Relaxed structures: P4/mmm FePt(100) on I4/mmm XeF2(110)

4 cells of FePt(100) on 2 of XeF2(110), with [01-1] along [1-11]; the film is strained by +2.2% and −1.1% in the plane and −0.6% along its normal. The learned potential PET-MAD placed the film on the substrate, for up to three pairs of terminations. DFT then relaxed up to 6 Å on each side of the interface, with the rest of the substrate held and the rest of the film rigid, and the same atoms of each slab alone.

The slab of I4/mmm XeF2(110) alone (28 F and 14 Xe atoms), relaxed in r2SCAN+rVV10:
42
Lattice="4.5612 0 0 -1.7061 8.9615 0 0 0 32" pbc="T T F"
Xe 4.557 0.002 7.116
F 2.995 1.295 7.104
F 0.703 3.189 7.076
Xe 3.704 4.483 7.116
F 2.142 5.776 7.104
F -0.15 7.67 7.076
F 3.415 0.946 10.105
Xe 1.848 2.237 10.119
F 0.286 3.535 10.098
F 2.562 5.427 10.105
Xe 0.995 6.718 10.119
F -0.567 8.016 10.098
Xe 0 0 13.091
F 3.003 1.29 13.091
F 0.705 3.191 13.091
Xe -0.853 4.481 13.091
F 2.15 5.77 13.091
F -0.148 7.672 13.091
F 3.412 0.951 16
Xe 1.854 2.24 16
F 0.296 3.53 16
F 2.559 5.432 16
Xe 1.001 6.721 16
F -0.557 8.011 16
Xe 0 0 18.908
F 3.003 1.29 18.908
F 0.705 3.191 18.908
Xe -0.853 4.481 18.908
F 2.15 5.77 18.908
F -0.148 7.672 18.908
F 3.412 0.958 21.882
Xe 1.86 2.244 21.884
F 0.307 3.529 21.887
F 2.559 5.442 21.882
Xe 1.007 6.726 21.886
F -0.545 8.011 21.889
Xe 0.014 0.011 24.861
F 3.025 1.293 24.866
F 0.71 3.21 24.875
Xe -0.839 4.492 24.86
F 2.173 5.775 24.866
F -0.141 7.692 24.876

The strained slab of P4/mmm FePt(100) alone (20 Fe and 20 Pt atoms), relaxed in r2SCAN+rVV10:
40
Lattice="4.5612 0 0 -1.7061 8.9615 0 0 0 25.6" pbc="T T F"
Pt 3.444 1.596 6.77
Pt 1.877 3.836 6.77
Pt 0.31 6.077 6.77
Pt -1.257 8.317 6.77
Fe 1.163 1.595 8.021
Fe -0.403 3.836 8.021
Fe 2.591 6.076 8.021
Fe 1.024 8.317 8.021
Pt 3.444 1.595 9.434
Pt 1.877 3.835 9.434
Pt 0.311 6.076 9.434
Pt -1.256 8.316 9.434
Fe 1.164 1.595 10.803
Fe -0.403 3.836 10.803
Fe 2.591 6.076 10.803
Fe 1.024 8.316 10.803
Pt 3.444 1.595 12.122
Pt 1.877 3.836 12.122
Pt 0.311 6.076 12.122
Pt -1.256 8.317 12.122
Fe 1.164 1.595 13.478
Fe -0.403 3.836 13.478
Fe 2.591 6.076 13.478
Fe 1.024 8.317 13.478
Pt 3.444 1.595 14.834
Pt 1.877 3.836 14.834
Pt 0.311 6.076 14.834
Pt -1.256 8.317 14.834
Fe 1.164 1.595 16.189
Fe -0.403 3.836 16.189
Fe 2.591 6.076 16.189
Fe 1.024 8.317 16.189
Pt 3.444 1.595 17.545
Pt 1.877 3.836 17.545
Pt 0.311 6.076 17.545
Pt -1.256 8.317 17.545
Fe 1.164 1.595 18.901
Fe -0.403 3.836 18.901
Fe 2.591 6.076 18.901
Fe 1.024 8.317 18.901
